Relaxed structures from a DFT study of Zr on Hf's site in HfO2 (Pca21)

They can include metastable forms and reference structures, such as a clean host or a free molecule. Learned potentials proposed many of the starting structures, and made any amorphous part.

A periodic cell (Hf47O96Zr, charge -1, net moment 1 μB), relaxed in r2SCAN:
144
Lattice="-5.2462 -10.0603 5.0588 -5.2462 5.0301 -10.1176 5.2462 -5.0301 -10.1176" pbc="T T T"
Hf -0.171 -1.16 -17.711
O -1.401 -4.829 -16.435
O -1.403 0.2 -16.436
O -0.697 -2.158 -15.875
Hf -2.447 -6.196 -15.166
Hf 0.171 -3.856 -15.177
Hf -2.452 -1.168 -15.172
O -3.838 -5.218 -13.908
O -1.215 -4.829 -13.905
O -3.84 -0.193 -13.905
O -1.219 0.196 -13.908
O 0.695 -2.869 -13.351
O -4.521 -7.874 -13.326
O -1.915 -7.19 -13.346
O -4.551 -2.866 -13.347
O -1.929 -2.161 -13.348
Hf -2.805 -8.882 -12.646
Hf -5.417 -6.21 -12.645
Hf -0.168 -6.203 -12.645
Hf -2.797 -3.856 -12.641
Hf 2.454 -3.858 -12.648
Hf -0.17 -1.171 -12.647
Hf -2.799 1.177 -12.63
O -4.032 -10.255 -11.37
O -1.406 -9.856 -11.379
O -4.032 -5.227 -11.377
O 1.206 -5.222 -11.378
O 3.807 -4.886 -11.399
O -1.41 -4.833 -11.379
O -4.033 -0.212 -11.378
O -1.399 0.185 -11.385
O -3.317 -7.902 -10.802
O -5.948 -7.187 -10.814
O -0.697 -7.186 -10.815
O -3.321 -2.873 -10.815
O 1.926 -2.874 -10.82
O -5.945 -2.168 -10.821
O -0.697 -2.164 -10.823
O -3.292 2.103 -10.776
Hf -2.455 -11.228 -10.122
Hf -5.079 -8.884 -10.111
Hf 0.171 -8.888 -10.117
Hf -2.455 -6.2 -10.115
Hf 2.789 -6.209 -10.108
Hf -5.089 -3.864 -10.111
Hf 0.168 -3.859 -10.117
Hf -2.455 -1.172 -10.117
Hf -5.077 1.166 -10.109
O -1.221 -9.862 -8.853
O 1.389 -5.231 -8.85
O -6.472 -4.846 -8.857
O -1.225 -4.83 -8.85
O -1.219 0.193 -8.858
O -3.844 -10.255 -8.85
O -3.844 -5.227 -8.85
O 3.991 -4.853 -8.848
O -3.841 -0.21 -8.844
O -6.461 0.186 -8.843
O -1.931 -12.219 -8.298
O -4.554 -7.895 -8.288
O 0.695 -7.888 -8.289
O -7.178 -7.193 -8.285
O -1.928 -7.185 -8.285
O 3.322 -7.204 -8.288
O -4.547 -2.875 -8.288
O 0.698 -2.87 -8.293
O -7.162 -2.176 -8.291
O -1.923 -2.164 -8.294
O -4.557 2.156 -8.28
Hf -0.177 -11.227 -7.587
Hf -2.798 -8.882 -7.59
Hf 2.455 -8.888 -7.582
Hf -5.424 -6.188 -7.588
Hf -0.17 -6.195 -7.584
Hf -2.792 -3.859 -7.587
Hf 2.457 -3.863 -7.595
Hf -5.419 -1.181 -7.582
Hf -0.168 -1.171 -7.592
Hf -2.799 1.17 -7.589
Hf -8.102 -3.852 -7.542
O -4.024 -10.257 -6.327
O 1.219 -10.255 -6.322
O -1.404 -9.829 -6.323
O -9.183 -5.382 -6.294
O -4.015 -5.23 -6.322
O 1.223 -5.223 -6.318
O -6.618 -4.819 -6.321
O -1.398 -4.825 -6.318
O -4.026 -0.194 -6.318
O -1.406 0.193 -6.333
O -0.714 -12.185 -5.786
O -3.318 -7.896 -5.763
O 1.926 -7.895 -5.757
O -5.938 -7.199 -5.773
O -0.689 -7.181 -5.757
O -8.524 -2.863 -5.764
O -3.315 -2.866 -5.767
O 1.93 -2.866 -5.759
O -0.691 -2.158 -5.765
O -3.321 2.162 -5.761
O -5.923 -2.146 -5.746
Zr 0.189 -13.943 -5.104
Hf -2.44 -11.232 -5.067
Hf -5.075 -8.892 -5.062
Hf 0.17 -8.888 -5.058
Hf -7.684 -6.21 -5.053
Hf -2.448 -6.199 -5.059
Hf -5.074 -3.859 -5.061
Hf -2.448 -1.169 -5.058
Hf 0.179 -3.849 -5.048
O -3.846 -10.259 -3.798
O -1.217 -9.866 -3.795
O -9.082 -5.242 -3.768
O -3.835 -5.221 -3.793
O -6.461 -4.835 -3.792
O -1.215 -4.833 -3.788
O -3.84 -0.197 -3.79
O -1.223 0.219 -3.803
O -1.925 -12.225 -3.24
O -4.549 -7.895 -3.249
O -7.167 -7.2 -3.219
O -1.923 -7.197 -3.245
O -4.545 -2.868 -3.23
O 0.7 -2.862 -3.223
O -1.917 -2.165 -3.246
Hf -2.792 -8.893 -2.543
Hf -5.417 -6.2 -2.528
Hf -0.177 -6.204 -2.523
Hf -2.788 -3.857 -2.524
Hf -0.17 -1.144 -2.522
O -4.025 -10.26 -1.269
O -1.411 -9.862 -1.264
O -4.036 -5.227 -1.261
O -1.417 -4.849 -1.255
O -3.319 -7.893 -0.751
O -5.957 -7.188 -0.723
O -3.327 -2.868 -0.711
O -0.7 -2.182 -0.7
Hf -2.459 -11.221 0.011
Hf -5.073 -8.875 -0.018
Hf -2.464 -6.222 0.021
O -3.87 -10.239 1.265
O -3.832 -5.191 1.263
O -4.516 -7.805 1.704
